Relaxed crystal structures

ZrMnGe (P63mc), relaxed in r2SCAN:
{"group": "P6_3mc", "cell": {"a": 4.37, "c": 6.206}, "sites": [["Zr", "2a", 0, 0, 0.25], ["Mn", "2b", "1/3", "2/3", 0.0201], ["Ge", "2b", "1/3", "2/3", 0.4771]]}
